Crystal record: Li2Ag2TiSe4 (C222)

Li2Ag2TiSe4 was built from K2Ag2TiSe4 (C222; itself a constructed crystal) by replacing K by Li.

Method
Structure relaxed by r2SCAN in our DFT code. Also run on that structure: the hybrid HSE06 (our DFT code). Relaxed separately: PBEsol (our DFT code).

Computing times, on virtual CPUs of a shared AMD EPYC server
Method | k-points | One run
r2SCAN (our DFT code) | 5×5×5 | 71 s on 1 CPU
PBEsol (our DFT code) | 5×5×5 | 45 s on 1 CPU
r2SCAN+rVV10 (our DFT code) | 5×5×5 | 61 s on 1 CPU
rMS-RPBEl (VASP) | 5×5×5 | not given
HSE06 (our DFT code) | 3×3×3 | 98 s on 1 CPU
DD-r2SCANH+SOC (our DFT code) | 3×3×3 | 4 min on 6 CPUs
PBEsol+DMFT (w2dynamics) | 6×6×6 | not given
One run is the wall time to compute the 9-atom cell from scratch, at fixed geometry with those k-points, plus any analysis of its bands, orbitals and charges, which differs between methods. One run of DD-r2SCANH+SOC (our DFT code) leaves out the run for its permittivity. Semilocal runs correct the energies, forces and stresses of HSE06 (our DFT code) for a coarse k-mesh, and a single run's time leaves them out. DMFT's k-points and times are for primitive cells, which can have fewer atoms, and one run covers its bands and all the iterations of its loop.

An atom moved by 0.9 Å as the cell relaxed, so its bonds may not be those that it was built with. A machine-learned potential finds that this structure, once disturbed, distorts and gains at least 101 meV per atom. The HSE06 k-mesh is coarse, which can put its gap about 0.05 eV off.

Structure
The crystal is orthorhombic (C222). Its primitive cell in JSON:
{"lattice_angstrom": [[3.0081, -6.5147, 0.0], [3.0081, 6.5147, 0.0], [0.0, 0.0, 6.1514]], "species": ["Li", "Li", "Ti", "Se", "Se", "Se", "Se", "Ag", "Ag"], "fractional": [[0.0, 0.5, 0.0943], [0.5, 0.0, 0.9057], [0.5, 0.5, 0.0], [0.8364, 0.6051, 0.7793], [0.1636, 0.3949, 0.7793], [0.6051, 0.8364, 0.2207], [0.3949, 0.1636, 0.2207], [0.0, 0.0, 0.0], [0.5, 0.5, 0.5]]}

Properties
Method | Band gap (eV) | Formation energy (eV/atom) | Volume per atom (Å³) | Harmonic-mean electron mass (m_e)
r2SCAN | 1.43 | −0.829 | 26.79 | 1.460
HSE06 | 2.05 | n/a | n/a | n/a
PBEsol | 1.09 | −0.697 | 24.96 | n/a

In r2SCAN the gap is indirect; the valence edge is mainly Se p and Ag d; the conduction edge is mainly Ti d. The hybrid DD-r2SCANH+SOC in our DFT code disagrees on the band gap, giving 2.58 eV. Dynamical mean-field theory (PBEsol+DMFT in w2dynamics; U = 3.7 eV and J = 0.57 eV on Ti d; a static U of 3 eV on Se p) describes the paramagnet at 600 K. Such results depend on U and J, and a gap is typically 0.6 eV off. The paramagnet is an insulator, whose states are 4% Ti d just below the gap and 73% just above. It has a gap of about 1.2 eV and no large unscreened d moment.

Stability
At 0 K, r2SCAN finds it unstable, with imaginary vibration at the zone centre (down to 149i cm⁻¹).